Relaxed structures: F-43m GaSb(110) on C2/m AlNbO4(110)

3 cells of GaSb(110) on 2 of AlNbO4(110), with [1-1-2] along [1-12]; the film is strained by +2.1% and −2.9% in the plane and +0.0% along its normal. The learned potential PET-MAD placed the film on the substrate, for up to three pairs of terminations. DFT then relaxed up to 6 Å on each side of the interface, with the rest of the substrate held and the rest of the film rigid, and the same atoms of each slab alone.

The strained slab of F-43m GaSb(110) alone (33 Ga and 33 Sb atoms), relaxed in r2SCAN+rVV10:
66
Lattice="-4.4462 6.1866 0 -8.2298 -6.1866 0 0 0 35.84" pbc="T T F"
Sb -10.102 0.969 6.86
Sb -5.877 0.969 6.86
Sb -1.652 0.969 6.859
Ga -12.204 -0.346 7.639
Ga -7.979 -0.346 7.639
Ga -3.753 -0.346 7.639
Ga -5.761 -3.932 9.198
Ga -5.982 2.254 9.198
Ga -1.756 2.254 9.198
Sb -7.895 -2.353 9.314
Sb -3.67 -2.353 9.314
Sb -3.891 3.834 9.314
Sb -10.122 0.784 11.419
Sb -5.897 0.784 11.419
Sb -1.672 0.784 11.419
Ga -7.986 -0.794 11.46
Ga -3.76 -0.794 11.46
Ga -3.981 5.393 11.46
Ga -5.762 -3.898 13.6
Sb -7.897 -2.332 13.6
Sb -3.672 -2.332 13.6
Ga -5.983 2.289 13.6
Ga -1.758 2.289 13.6
Sb -3.893 3.855 13.6
Ga -7.985 -0.804 15.76
Ga -3.76 -0.804 15.76
Sb -10.12 0.762 15.76
Sb -5.895 0.762 15.76
Sb -1.67 0.762 15.76
Ga -3.981 5.382 15.76
Ga -5.762 -3.898 17.921
Sb -7.897 -2.332 17.921
Sb -3.672 -2.332 17.921
Ga -5.983 2.289 17.921
Ga -1.758 2.289 17.921
Sb -3.893 3.855 17.921
Ga -7.985 -0.804 20.081
Ga -3.76 -0.804 20.081
Sb -10.12 0.762 20.081
Sb -5.895 0.762 20.081
Sb -1.67 0.762 20.081
Ga -3.981 5.382 20.081
Ga -5.762 -3.898 22.242
Sb -7.897 -2.332 22.242
Sb -3.672 -2.332 22.242
Ga -5.983 2.289 22.242
Ga -1.758 2.289 22.242
Sb -3.893 3.855 22.242
Ga -7.985 -0.791 24.386
Ga -3.76 -0.791 24.386
Sb -10.12 0.787 24.422
Sb -5.895 0.787 24.422
Sb -1.669 0.787 24.422
Ga -3.981 5.396 24.386
Sb -7.899 -2.347 26.525
Sb -3.674 -2.347 26.525
Sb -3.894 3.84 26.525
Ga -5.762 -3.929 26.658
Ga -5.983 2.258 26.658
Ga -1.758 2.258 26.658
Ga -12.214 -0.341 28.197
Ga -7.989 -0.341 28.197
Ga -3.764 -0.341 28.197
Sb -10.11 0.966 28.994
Sb -5.884 0.966 28.994
Sb -1.659 0.966 28.994
